Relaxed structures from a DFT study of the Rh vacancy on Si-terminated MnP-type RhSi(001)

They can include metastable forms and reference structures, such as a clean host or a free molecule. Learned potentials proposed many of the starting structures, and made any amorphous part.

A slab (Rh35Si36), relaxed in r2SCAN with the first 30 atoms held:
71
Lattice="9.2694 -5.5444 0 9.2694 5.5444 0 0 0 24" pbc="T T F"
Si 3.862 -1.019 6.5
Si 6.952 -1.019 6.5
Si 10.042 -1.019 6.5
Si 13.132 -1.019 6.5
Si 16.221 -1.019 6.5
Si 10.042 4.525 6.5
Rh 5.407 -2.761 7.429
Rh 8.497 -2.761 7.429
Rh 11.587 -2.761 7.429
Rh 5.407 2.784 7.429
Rh 8.497 2.784 7.429
Rh 11.587 2.784 7.429
Rh 2.317 0.012 8.035
Rh 5.407 0.011 8.035
Rh 8.497 0.011 8.035
Rh 11.587 0.012 8.035
Rh 14.677 0.012 8.035
Rh 17.766 0.011 8.035
Si 6.952 -3.791 8.964
Si 10.042 -3.791 8.964
Si 3.862 1.753 8.964
Si 6.952 1.753 8.964
Si 10.042 1.753 8.964
Si 13.132 1.753 8.964
Si 5.407 -1.753 9.689
Si 8.497 -1.753 9.689
Si 11.587 -1.753 9.689
Si 14.677 -1.753 9.689
Si 8.497 3.791 9.689
Si 11.587 3.791 9.689
Rh 0.747 -0.012 10.618
Rh 3.888 -0.013 10.618
Rh 6.962 -0.037 10.652
Rh 10.027 -0.024 10.677
Rh 13.146 -0.024 10.677
Rh 16.21 -0.037 10.652
Rh 6.928 -2.807 11.187
Rh 10.037 -2.792 11.217
Rh 13.138 -2.792 11.216
Rh 6.975 2.738 11.187
Rh 10.022 2.769 11.175
Rh 13.152 2.769 11.174
Si 8.485 -4.505 12.124
Si 5.418 1.04 12.125
Si 2.318 1.092 12.06
Si 11.587 1.106 12.052
Si 8.489 1.008 12.193
Si 14.683 1.008 12.194
Si 6.835 -1.085 12.902
Si 10.035 -1.115 12.912
Si 13.141 -1.119 12.911
Si 16.337 -1.084 12.902
Si 3.829 -1.01 12.869
Si 10.076 4.535 12.87
Rh 8.293 -2.767 13.736
Rh 5.61 2.777 13.736
Rh 11.587 2.848 13.656
Rh 5.244 -2.819 13.837
Rh 8.659 2.725 13.837
Rh 5.369 0.07 14.277
Rh 17.802 0.069 14.276
Rh 2.319 0.359 14.25
Rh 8.463 -0.039 14.36
Rh 14.707 -0.04 14.36
Si 10.378 -3.173 14.602
Si 12.799 -3.174 14.618
Rh 11.591 -1.065 14.649
Si 10.385 1.181 14.802
Si 12.788 1.184 14.805
Si 6.884 -3.941 15.128
Si 7.019 1.604 15.128

A slab (Rh35Si36), relaxed in r2SCAN with the first 30 atoms held:
71
Lattice="9.2694 -5.5444 0 9.2694 5.5444 0 0 0 24" pbc="T T F"
Si 3.862 -1.019 6.5
Si 6.952 -1.019 6.5
Si 10.042 -1.019 6.5
Si 13.132 -1.019 6.5
Si 16.221 -1.019 6.5
Si 10.042 4.525 6.5
Rh 5.407 -2.761 7.429
Rh 8.497 -2.761 7.429
Rh 11.587 -2.761 7.429
Rh 5.407 2.784 7.429
Rh 8.497 2.784 7.429
Rh 11.587 2.784 7.429
Rh 2.317 0.012 8.035
Rh 5.407 0.011 8.035
Rh 8.497 0.011 8.035
Rh 11.587 0.012 8.035
Rh 14.677 0.012 8.035
Rh 17.766 0.011 8.035
Si 6.952 -3.791 8.964
Si 10.042 -3.791 8.964
Si 3.862 1.753 8.964
Si 6.952 1.753 8.964
Si 10.042 1.753 8.964
Si 13.132 1.753 8.964
Si 5.407 -1.753 9.689
Si 8.497 -1.753 9.689
Si 11.587 -1.753 9.689
Si 14.677 -1.753 9.689
Si 8.497 3.791 9.689
Si 11.587 3.791 9.689
Rh 0.747 -0.023 10.587
Rh 3.874 -0.02 10.617
Rh 6.949 -0.036 10.643
Rh 10.033 -0.032 10.631
Rh 13.146 -0.001 10.62
Rh 16.227 -0.037 10.627
Rh 6.974 -2.805 11.179
Rh 10.062 -2.808 11.181
Rh 13.152 -2.791 11.192
Rh 6.931 2.716 11.191
Rh 10.009 2.754 11.166
Rh 13.12 2.76 11.261
Si 8.506 -4.522 12.132
Si 11.559 1.043 12.117
Si 14.719 1.056 12.129
Si 2.331 0.992 12.153
Si 5.362 0.983 12.187
Si 8.506 1.024 12.158
Si 7.045 -1.068 12.84
Si 13.16 -1.001 12.783
Si 10.166 4.597 12.841
Si 10.138 -1.078 12.874
Si 16.173 -1.102 12.854
Si 3.68 -1.073 12.981
Rh 11.647 -2.731 13.736
Rh 11.273 2.764 13.717
Rh 5.762 -2.815 13.808
Rh 8.695 -2.838 13.791
Rh 8.408 2.749 13.796
Rh 5.42 2.794 13.807
Rh 5.455 -0.132 14.211
Rh 8.567 -0.067 14.329
Rh 17.765 -0.072 14.282
Rh 11.657 0.043 14.421
Rh 14.686 0.015 14.38
Si 10.414 -4.395 14.69
Si 13.145 1.893 14.667
Si 6.919 1.504 15.055
Si 7.131 -3.955 15.199
Si 9.928 1.593 15.24
Si 13.158 -1.686 15.261

A slab (Rh35Si36), relaxed in r2SCAN with the first 30 atoms held:
71
Lattice="9.2694 -5.5444 0 9.2694 5.5444 0 0 0 24" pbc="T T F"
Si 3.862 -1.019 6.5
Si 6.952 -1.019 6.5
Si 10.042 -1.019 6.5
Si 13.132 -1.019 6.5
Si 16.221 -1.019 6.5
Si 10.042 4.525 6.5
Rh 5.407 -2.761 7.429
Rh 8.497 -2.761 7.429
Rh 11.587 -2.761 7.429
Rh 5.407 2.784 7.429
Rh 8.497 2.784 7.429
Rh 11.587 2.784 7.429
Rh 2.317 0.012 8.035
Rh 5.407 0.011 8.035
Rh 8.497 0.011 8.035
Rh 11.587 0.012 8.035
Rh 14.677 0.012 8.035
Rh 17.766 0.011 8.035
Si 6.952 -3.791 8.964
Si 10.042 -3.791 8.964
Si 3.862 1.753 8.964
Si 6.952 1.753 8.964
Si 10.042 1.753 8.964
Si 13.132 1.753 8.964
Si 5.407 -1.753 9.689
Si 8.497 -1.753 9.689
Si 11.587 -1.753 9.689
Si 14.677 -1.753 9.689
Si 8.497 3.791 9.689
Si 11.587 3.791 9.689
Rh 0.778 -0.042 10.634
Rh 3.847 -0.025 10.6
Rh 6.975 -0.027 10.643
Rh 10.032 -0.036 10.634
Rh 13.124 -0.024 10.604
Rh 16.218 -0.008 10.667
Rh 6.96 -2.793 11.238
Rh 10.06 -2.815 11.18
Rh 13.138 -2.796 11.191
Rh 10.033 2.723 11.197
Rh 6.944 2.764 11.193
Rh 13.114 2.751 11.183
Si 8.517 -4.542 12.142
Si 5.419 0.993 12.13
Si 11.609 1.01 12.14
Si 14.654 1.119 12.076
Si 2.316 1.035 12.159
Si 8.478 1.025 12.183
Si 10.076 -1.062 12.828
Si 3.801 -1.038 12.759
Si 6.965 -1.128 12.932
Si 13.221 -0.998 12.906
Si 10.073 4.43 12.867
Si 16.069 -0.941 13.013
Rh 5.405 2.745 13.706
Rh 11.567 2.781 13.738
Rh 8.718 -2.782 13.766
Rh 11.69 -2.778 13.798
Rh 8.402 2.773 13.832
Rh 2.361 -0.024 14.349
Rh 8.518 -0.031 14.341
Rh 11.509 -0.016 14.25
Rh 17.87 0.001 14.303
Rh 14.227 0.782 14.299
Rh 5.294 -0.259 14.381
Si 6.931 -3.843 14.626
Si 4.418 -2.497 14.75
Si 6.862 1.461 15.054
Si 3.927 1.563 15.13
Si 10.057 1.626 15.085
Si 10.16 -3.948 15.195

A slab (Rh35Si36), relaxed in r2SCAN with the first 30 atoms held:
71
Lattice="9.2694 -5.5444 0 9.2694 5.5444 0 0 0 24" pbc="T T F"
Si 3.862 -1.019 6.5
Si 6.952 -1.019 6.5
Si 10.042 -1.019 6.5
Si 13.132 -1.019 6.5
Si 16.221 -1.019 6.5
Si 10.042 4.525 6.5
Rh 5.407 -2.761 7.429
Rh 8.497 -2.761 7.429
Rh 11.587 -2.761 7.429
Rh 5.407 2.784 7.429
Rh 8.497 2.784 7.429
Rh 11.587 2.784 7.429
Rh 2.317 0.012 8.035
Rh 5.407 0.011 8.035
Rh 8.497 0.011 8.035
Rh 11.587 0.012 8.035
Rh 14.677 0.012 8.035
Rh 17.766 0.011 8.035
Si 6.952 -3.791 8.964
Si 10.042 -3.791 8.964
Si 3.862 1.753 8.964
Si 6.952 1.753 8.964
Si 10.042 1.753 8.964
Si 13.132 1.753 8.964
Si 5.407 -1.753 9.689
Si 8.497 -1.753 9.689
Si 11.587 -1.753 9.689
Si 14.677 -1.753 9.689
Si 8.497 3.791 9.689
Si 11.587 3.791 9.689
Rh 0.717 -0.018 10.631
Rh 3.89 -0.017 10.618
Rh 10.039 -0.022 10.613
Rh 13.158 -0.023 10.621
Rh 6.965 -0.022 10.659
Rh 16.214 -0.041 10.652
Rh 6.956 -2.814 11.205
Rh 9.989 -2.798 11.162
Rh 13.118 -2.793 11.161
Rh 6.954 2.729 11.249
Rh 10.075 2.765 11.174
Rh 13.16 2.756 11.181
Si 2.302 1.026 12.076
Si 5.386 1.042 12.126
Si 11.597 1.036 12.125
Si 8.539 1.067 12.13
Si 8.467 -4.561 12.181
Si 14.692 1.011 12.178
Si 9.992 -1.032 12.831
Si 13.08 -1.037 12.814
Si 7.004 -1.094 12.889
Si 3.74 -0.98 12.892
Si 10.264 4.562 12.911
Si 16.181 -1.268 13.041
Rh 11.425 -2.763 13.633
Rh 11.735 2.782 13.704
Rh 5.412 -2.75 13.817
Rh 8.496 -2.794 13.816
Rh 4.99 2.724 13.834
Rh 8.876 2.82 13.777
Rh 5.427 0.025 14.263
Rh 11.584 -0.022 14.322
Rh 14.614 -0.031 14.34
Rh 17.774 -0.03 14.332
Rh 8.533 0.089 14.308
Si 6.954 1.912 14.605
Si 3.444 1.164 14.774
Si 10.267 -4.25 14.913
Si 6.928 -4.001 15.076
Si 10.199 1.62 15.225
Si 13.113 1.591 15.186

A slab (Rh35Si36), relaxed in r2SCAN with the first 30 atoms held:
71
Lattice="9.2694 -5.5444 0 9.2694 5.5444 0 0 0 24" pbc="T T F"
Si 3.862 -1.019 6.5
Si 6.952 -1.019 6.5
Si 10.042 -1.019 6.5
Si 13.132 -1.019 6.5
Si 16.221 -1.019 6.5
Si 10.042 4.525 6.5
Rh 5.407 -2.761 7.429
Rh 8.497 -2.761 7.429
Rh 11.587 -2.761 7.429
Rh 5.407 2.784 7.429
Rh 8.497 2.784 7.429
Rh 11.587 2.784 7.429
Rh 2.317 0.012 8.035
Rh 5.407 0.011 8.035
Rh 8.497 0.011 8.035
Rh 11.587 0.012 8.035
Rh 14.677 0.012 8.035
Rh 17.766 0.011 8.035
Si 6.952 -3.791 8.964
Si 10.042 -3.791 8.964
Si 3.862 1.753 8.964
Si 6.952 1.753 8.964
Si 10.042 1.753 8.964
Si 13.132 1.753 8.964
Si 5.407 -1.753 9.689
Si 8.497 -1.753 9.689
Si 11.587 -1.753 9.689
Si 14.677 -1.753 9.689
Si 8.497 3.791 9.689
Si 11.587 3.791 9.689
Rh 0.752 -0.043 10.578
Rh 3.897 -0.022 10.602
Rh 10.028 -0.041 10.617
Rh 13.158 -0.048 10.633
Rh 6.945 0 10.71
Rh 16.225 0 10.728
Rh 6.914 -2.765 11.198
Rh 10.004 -2.798 11.15
Rh 13.138 -2.818 11.219
Rh 10.053 2.707 11.163
Rh 13.13 2.728 11.171
Rh 7.006 2.784 11.194
Si 2.291 1.02 12.042
Si 8.526 -4.435 12.128
Si 11.616 0.941 12.141
Si 14.655 1.025 12.195
Si 5.411 1.082 12.172
Si 8.501 1.054 12.189
Si 10.016 -1.073 12.796
Si 3.746 -1.045 12.825
Si 10.194 4.444 12.768
Si 13.014 -1.297 12.971
Si 6.813 -0.965 13.055
Si 16.428 -0.907 13.106
Rh 11.111 -2.961 13.745
Rh 8.286 -2.665 13.728
Rh 11.605 2.74 13.657
Rh 5.27 -2.743 13.826
Rh 8.698 2.814 13.818
Rh 5.715 2.87 13.759
Rh 9.125 -5.262 14.234
Rh 11.558 -0.085 14.338
Rh 14.455 0.029 14.325
Rh 8.715 0.037 14.36
Rh 4.975 0.214 14.362
Si 2.388 0.277 14.46
Si 16.315 1.313 14.812
Si 13.064 -3.194 14.902
Si 6.986 1.388 14.914
Si 12.98 1.618 15.239
Si 10.196 1.646 15.254

A slab (Rh47Si48), relaxed in r2SCAN with the first 40 atoms held:
95
Lattice="12.3592 0 0 6.1796 11.0889 0 0 0 24" pbc="T T F"
Si 3.862 4.525 6.5
Si 6.952 4.525 6.5
Si 10.042 4.525 6.5
Si 13.132 4.525 6.5
Si 6.952 10.07 6.5
Si 10.042 10.07 6.5
Si 13.132 10.07 6.5
Si 16.221 10.07 6.5
Rh 2.317 2.784 7.429
Rh 5.407 2.784 7.429
Rh 8.497 2.784 7.429
Rh 11.587 2.784 7.429
Rh 5.407 8.328 7.429
Rh 8.497 8.328 7.429
Rh 11.587 8.328 7.429
Rh 14.677 8.328 7.429
Rh 2.317 0.011 8.035
Rh 5.407 0.011 8.035
Rh 8.497 0.011 8.035
Rh 11.587 0.011 8.035
Rh 5.407 5.556 8.035
Rh 8.497 5.556 8.035
Rh 11.587 5.556 8.035
Rh 14.677 5.556 8.035
Si 3.862 1.753 8.964
Si 6.952 1.753 8.964
Si 10.042 1.753 8.964
Si 13.132 1.753 8.964
Si 6.952 7.298 8.964
Si 10.042 7.298 8.964
Si 13.132 7.298 8.964
Si 16.221 7.298 8.964
Si 2.317 3.791 9.689
Si 5.407 3.791 9.689
Si 8.497 3.791 9.689
Si 11.587 3.791 9.689
Si 5.407 9.336 9.689
Si 8.497 9.336 9.689
Si 11.587 9.336 9.689
Si 14.677 9.336 9.689
Rh 3.866 5.546 10.617
Rh 6.977 5.507 10.625
Rh 10.05 5.496 10.621
Rh 13.109 5.515 10.639
Rh 16.213 11.039 10.639
Rh 6.914 11.069 10.598
Rh 10.052 11.084 10.6
Rh 13.133 11.062 10.643
Rh 6.96 2.733 11.196
Rh 10.038 2.708 11.183
Rh 13.109 2.746 11.189
Rh 3.88 2.777 11.19
Rh 7.008 8.293 11.167
Rh 10.043 8.288 11.168
Rh 13.081 8.287 11.173
Rh 16.226 8.274 11.235
Si 2.308 1.031 12.128
Si 11.577 0.979 12.149
Si 5.473 6.606 12.111
Si 14.63 6.59 12.124
Si 8.515 0.978 12.171
Si 5.36 1.056 12.154
Si 8.52 6.54 12.154
Si 11.566 6.561 12.165
Si 10.059 4.423 12.837
Si 3.894 4.576 12.775
Si 13.063 10.058 12.84
Si 6.946 4.478 12.882
Si 13.166 4.484 12.894
Si 7.215 10.113 12.9
Si 9.887 10.096 12.86
Si 16.229 9.832 12.998
Rh 2.349 2.867 13.723
Rh 8.632 8.291 13.712
Rh 8.532 2.744 13.786
Rh 11.629 2.718 13.798
Rh 5.427 2.852 13.809
Rh 5.809 8.339 13.753
Rh 11.452 8.313 13.786
Rh 14.332 8.316 13.77
Rh 11.559 11.049 14.204
Rh 8.537 5.481 14.335
Rh 11.554 5.471 14.321
Rh 17.782 11.046 14.306
Rh 14.692 11.059 14.337
Rh 5.408 5.612 14.371
Rh 14.726 5.61 14.391
Si 1.14 1.185 14.591
Si 16.258 7.515 14.614
Si 6.904 1.553 15.029
Si 10.067 1.551 15.098
Si 7.129 7.133 15.198
Si 10.045 7.089 15.208
Si 12.965 7.118 15.167
Si 3.878 3.919 15.25

A slab (Rh47Si48), relaxed in r2SCAN with the first 40 atoms held:
95
Lattice="12.3592 0 0 6.1796 11.0889 0 0 0 24" pbc="T T F"
Si 3.862 4.525 6.5
Si 6.952 4.525 6.5
Si 10.042 4.525 6.5
Si 13.132 4.525 6.5
Si 6.952 10.07 6.5
Si 10.042 10.07 6.5
Si 13.132 10.07 6.5
Si 16.221 10.07 6.5
Rh 2.317 2.784 7.429
Rh 5.407 2.784 7.429
Rh 8.497 2.784 7.429
Rh 11.587 2.784 7.429
Rh 5.407 8.328 7.429
Rh 8.497 8.328 7.429
Rh 11.587 8.328 7.429
Rh 14.677 8.328 7.429
Rh 2.317 0.011 8.035
Rh 5.407 0.011 8.035
Rh 8.497 0.011 8.035
Rh 11.587 0.011 8.035
Rh 5.407 5.556 8.035
Rh 8.497 5.556 8.035
Rh 11.587 5.556 8.035
Rh 14.677 5.556 8.035
Si 3.862 1.753 8.964
Si 6.952 1.753 8.964
Si 10.042 1.753 8.964
Si 13.132 1.753 8.964
Si 6.952 7.298 8.964
Si 10.042 7.298 8.964
Si 13.132 7.298 8.964
Si 16.221 7.298 8.964
Si 2.317 3.791 9.689
Si 5.407 3.791 9.689
Si 8.497 3.791 9.689
Si 11.587 3.791 9.689
Si 5.407 9.336 9.689
Si 8.497 9.336 9.689
Si 11.587 9.336 9.689
Si 14.677 9.336 9.689
Rh 6.968 5.507 10.631
Rh 10.054 5.493 10.629
Rh 13.108 5.515 10.637
Rh 3.846 5.555 10.626
Rh 6.929 11.063 10.601
Rh 10.075 11.073 10.562
Rh 16.216 11.048 10.688
Rh 13.13 11.061 10.656
Rh 6.956 2.735 11.203
Rh 10.032 2.709 11.173
Rh 13.099 2.748 11.195
Rh 3.9 2.785 11.185
Rh 7.009 8.288 11.16
Rh 10.044 8.268 11.154
Rh 13.077 8.293 11.177
Rh 16.221 8.302 11.265
Si 2.329 1.078 12.014
Si 5.369 1.072 12.14
Si 5.45 6.602 12.107
Si 14.617 6.606 12.125
Si 8.495 0.975 12.196
Si 11.615 0.982 12.177
Si 8.514 6.522 12.154
Si 11.575 6.556 12.173
Si 10.052 4.414 12.847
Si 3.838 4.563 12.788
Si 9.911 10.063 12.774
Si 13.144 4.447 12.912
Si 6.92 4.487 12.894
Si 7.218 10.094 12.862
Si 12.95 10.065 12.869
Si 16.264 9.912 13.081
Rh 2.396 2.846 13.729
Rh 11.529 2.786 13.708
Rh 5.807 8.323 13.745
Rh 8.626 8.284 13.694
Rh 8.456 2.72 13.836
Rh 5.382 2.876 13.807
Rh 11.439 8.333 13.77
Rh 14.322 8.344 13.778
Rh 5.178 0.053 14.258
Rh 8.545 5.47 14.33
Rh 11.56 5.522 14.336
Rh 17.938 11.025 14.254
Si 2.598 0.511 14.385
Rh 5.363 5.616 14.378
Rh 14.663 5.608 14.376
Rh 14.549 11.04 14.357
Si 16.241 7.517 14.599
Si 10.117 1.451 14.917
Si 6.805 1.553 15.059
Si 7.112 7.11 15.183
Si 10.026 7.1 15.216
Si 12.96 7.169 15.198
Si 3.827 3.949 15.27

A slab (Rh47Si48), relaxed in r2SCAN with the first 40 atoms held:
95
Lattice="12.3592 0 0 6.1796 11.0889 0 0 0 24" pbc="T T F"
Si 3.862 4.525 6.5
Si 6.952 4.525 6.5
Si 10.042 4.525 6.5
Si 13.132 4.525 6.5
Si 6.952 10.07 6.5
Si 10.042 10.07 6.5
Si 13.132 10.07 6.5
Si 16.221 10.07 6.5
Rh 2.317 2.784 7.429
Rh 5.407 2.784 7.429
Rh 8.497 2.784 7.429
Rh 11.587 2.784 7.429
Rh 5.407 8.328 7.429
Rh 8.497 8.328 7.429
Rh 11.587 8.328 7.429
Rh 14.677 8.328 7.429
Rh 2.317 0.011 8.035
Rh 5.407 0.011 8.035
Rh 8.497 0.011 8.035
Rh 11.587 0.011 8.035
Rh 5.407 5.556 8.035
Rh 8.497 5.556 8.035
Rh 11.587 5.556 8.035
Rh 14.677 5.556 8.035
Si 3.862 1.753 8.964
Si 6.952 1.753 8.964
Si 10.042 1.753 8.964
Si 13.132 1.753 8.964
Si 6.952 7.298 8.964
Si 10.042 7.298 8.964
Si 13.132 7.298 8.964
Si 16.221 7.298 8.964
Si 2.317 3.791 9.689
Si 5.407 3.791 9.689
Si 8.497 3.791 9.689
Si 11.587 3.791 9.689
Si 5.407 9.336 9.689
Si 8.497 9.336 9.689
Si 11.587 9.336 9.689
Si 14.677 9.336 9.689
Rh 6.958 5.53 10.625
Rh 10.034 5.518 10.628
Rh 6.913 11.074 10.621
Rh 10.085 11.063 10.618
Rh 13.133 11.053 10.628
Rh 16.201 11.055 10.631
Rh 3.895 5.519 10.69
Rh 13.103 5.517 10.688
Rh 6.963 2.746 11.148
Rh 3.887 2.735 11.195
Rh 10.022 2.739 11.166
Rh 6.959 8.307 11.204
Rh 10.023 8.298 11.192
Rh 13.077 8.298 11.184
Rh 16.272 8.3 11.192
Rh 13.166 2.753 11.273
Si 2.328 1.037 12.038
Si 14.664 6.661 12.016
Si 5.426 1.028 12.135
Si 11.551 1.034 12.125
Si 8.497 6.611 12.145
Si 8.479 1.01 12.154
Si 5.433 6.593 12.183
Si 11.555 6.586 12.17
Si 7.009 4.496 12.816
Si 9.994 4.475 12.838
Si 3.983 4.416 12.879
Si 6.925 10.048 12.887
Si 10.082 10.032 12.876
Si 13.057 10.017 12.899
Si 16.231 10.022 12.898
Si 13.14 4.506 12.989
Rh 5.591 2.792 13.695
Rh 11.418 2.782 13.74
Rh 14.656 8.298 13.69
Rh 8.47 2.786 13.753
Rh 5.405 8.308 13.848
Rh 11.546 8.334 13.802
Rh 8.49 8.409 13.768
Si 13.64 2.316 14.116
Rh 2.359 0.195 14.21
Rh 11.551 0.048 14.267
Rh 5.378 0.112 14.322
Rh 8.492 5.601 14.306
Rh 11.439 5.611 14.344
Rh 14.626 11.076 14.309
Rh 5.515 5.569 14.363
Rh 2.541 4.364 14.628
Si 13.549 6.484 14.691
Si 3.643 2.151 14.766
Si 15.928 6.707 14.808
Si 9.981 1.619 15.134
Si 6.997 1.61 15.224
Si 6.994 7.204 15.19
Si 9.983 7.237 15.192

A slab (Rh47Si48), relaxed in r2SCAN with the first 40 atoms held:
95
Lattice="12.3592 0 0 6.1796 11.0889 0 0 0 24" pbc="T T F"
Si 3.862 4.525 6.5
Si 6.952 4.525 6.5
Si 10.042 4.525 6.5
Si 13.132 4.525 6.5
Si 6.952 10.07 6.5
Si 10.042 10.07 6.5
Si 13.132 10.07 6.5
Si 16.221 10.07 6.5
Rh 2.317 2.784 7.429
Rh 5.407 2.784 7.429
Rh 8.497 2.784 7.429
Rh 11.587 2.784 7.429
Rh 5.407 8.328 7.429
Rh 8.497 8.328 7.429
Rh 11.587 8.328 7.429
Rh 14.677 8.328 7.429
Rh 2.317 0.011 8.035
Rh 5.407 0.011 8.035
Rh 8.497 0.011 8.035
Rh 11.587 0.011 8.035
Rh 5.407 5.556 8.035
Rh 8.497 5.556 8.035
Rh 11.587 5.556 8.035
Rh 14.677 5.556 8.035
Si 3.862 1.753 8.964
Si 6.952 1.753 8.964
Si 10.042 1.753 8.964
Si 13.132 1.753 8.964
Si 6.952 7.298 8.964
Si 10.042 7.298 8.964
Si 13.132 7.298 8.964
Si 16.221 7.298 8.964
Si 2.317 3.791 9.689
Si 5.407 3.791 9.689
Si 8.497 3.791 9.689
Si 11.587 3.791 9.689
Si 5.407 9.336 9.689
Si 8.497 9.336 9.689
Si 11.587 9.336 9.689
Si 14.677 9.336 9.689
Rh 3.861 5.509 10.628
Rh 6.91 5.519 10.618
Rh 10.08 5.529 10.621
Rh 13.151 5.511 10.631
Rh 13.139 11.063 10.628
Rh 16.215 11.075 10.625
Rh 6.92 11.064 10.69
Rh 10.071 11.062 10.687
Rh 16.211 8.29 11.148
Rh 3.917 2.754 11.184
Rh 6.971 2.754 11.193
Rh 10.035 2.762 11.204
Rh 13.081 2.756 11.192
Rh 6.929 8.28 11.195
Rh 13.152 8.284 11.166
Rh 10.007 8.297 11.273
Si 2.33 1.116 12.016
Si 8.486 6.582 12.038
Si 8.497 1.066 12.145
Si 5.389 6.573 12.135
Si 11.622 6.578 12.124
Si 5.439 1.042 12.17
Si 11.561 1.047 12.183
Si 14.694 6.554 12.154
Si 13.18 10.019 12.837
Si 16.165 10.04 12.816
Si 3.937 4.473 12.9
Si 6.913 4.487 12.877
Si 10.068 4.503 12.886
Si 13.121 4.478 12.897
Si 6.834 9.959 12.88
Si 10.033 10.05 12.988
Rh 2.338 2.755 13.69
Rh 5.224 8.336 13.695
Rh 11.756 8.326 13.739
Rh 5.446 2.789 13.803
Rh 11.591 2.762 13.848
Rh 8.505 2.864 13.768
Rh 14.704 8.33 13.753
Si 9.534 7.862 14.117
Rh 8.457 5.742 14.21
Rh 5.553 0.065 14.344
Rh 8.503 0.056 14.306
Rh 14.725 5.531 14.308
Rh 11.621 5.592 14.267
Rh 5.438 5.655 14.322
Rh 11.481 0.022 14.362
Rh 8.276 9.911 14.63
Si 3.446 0.944 14.692
Si 1.066 1.164 14.808
Si 7.171 7.698 14.767
Si 13.191 7.163 15.133
Si 7.01 1.691 15.191
Si 10.002 1.658 15.19
Si 16.177 7.153 15.222

A slab (Rh47Si48), relaxed in r2SCAN with the first 40 atoms held:
95
Lattice="12.3592 0 0 6.1796 11.0889 0 0 0 24" pbc="T T F"
Si 3.862 4.525 6.5
Si 6.952 4.525 6.5
Si 10.042 4.525 6.5
Si 13.132 4.525 6.5
Si 6.952 10.07 6.5
Si 10.042 10.07 6.5
Si 13.132 10.07 6.5
Si 16.221 10.07 6.5
Rh 2.317 2.784 7.429
Rh 5.407 2.784 7.429
Rh 8.497 2.784 7.429
Rh 11.587 2.784 7.429
Rh 5.407 8.328 7.429
Rh 8.497 8.328 7.429
Rh 11.587 8.328 7.429
Rh 14.677 8.328 7.429
Rh 2.317 0.011 8.035
Rh 5.407 0.011 8.035
Rh 8.497 0.011 8.035
Rh 11.587 0.011 8.035
Rh 5.407 5.556 8.035
Rh 8.497 5.556 8.035
Rh 11.587 5.556 8.035
Rh 14.677 5.556 8.035
Si 3.862 1.753 8.964
Si 6.952 1.753 8.964
Si 10.042 1.753 8.964
Si 13.132 1.753 8.964
Si 6.952 7.298 8.964
Si 10.042 7.298 8.964
Si 13.132 7.298 8.964
Si 16.221 7.298 8.964
Si 2.317 3.791 9.689
Si 5.407 3.791 9.689
Si 8.497 3.791 9.689
Si 11.587 3.791 9.689
Si 5.407 9.336 9.689
Si 8.497 9.336 9.689
Si 11.587 9.336 9.689
Si 14.677 9.336 9.689
Rh 3.906 5.514 10.602
Rh 6.961 5.528 10.621
Rh 10.015 5.523 10.628
Rh 13.127 11.038 10.617
Rh 16.213 11.043 10.609
Rh 10.066 11.062 10.607
Rh 0.77 0.004 10.665
Rh 13.099 5.513 10.664
Rh 3.914 2.746 11.19
Rh 6.953 2.726 11.166
Rh 10.014 2.736 11.163
Rh 6.962 8.337 11.197
Rh 10.034 8.299 11.204
Rh 13.123 8.255 11.195
Rh 16.23 8.266 11.196
Rh 13.109 2.763 11.251
Si 2.343 1.139 12.043
Si 8.484 0.985 12.136
Si 11.549 1.032 12.123
Si 14.682 6.482 12.134
Si 5.451 6.627 12.149
Si 5.409 1 12.15
Si 11.56 6.54 12.178
Si 8.474 6.619 12.15
Si 4.031 4.517 12.76
Si 6.953 4.456 12.836
Si 9.914 4.492 12.817
Si 16.182 9.989 12.827
Si 13.152 9.944 12.854
Si 9.985 10.089 12.9
Si 13.093 4.441 13.015
Si 7.078 10.213 13.006
Rh 8.457 2.753 13.724
Rh 8.46 8.418 13.718
Rh 5.471 2.786 13.75
Rh 11.357 2.785 13.77
Rh 14.702 8.194 13.784
Rh 11.557 8.274 13.83
Rh 5.431 8.378 13.819
Rh 11.698 11.043 14.233
Rh 11.443 0.037 14.284
Rh 2.787 0.786 14.263
Rh 5.484 5.584 14.337
Rh 8.414 5.588 14.339
Rh 14.661 11.041 14.304
Rh 14.898 5.298 14.355
Rh 11.387 5.513 14.352
Si 13.152 1.684 14.569
Si 3.322 3.046 14.697
Si 13.16 6.878 14.917
Si 6.942 1.587 15.138
Si 16.276 7.136 15.121
Si 9.897 1.619 15.223
Si 6.965 7.226 15.209
Si 9.942 7.197 15.151
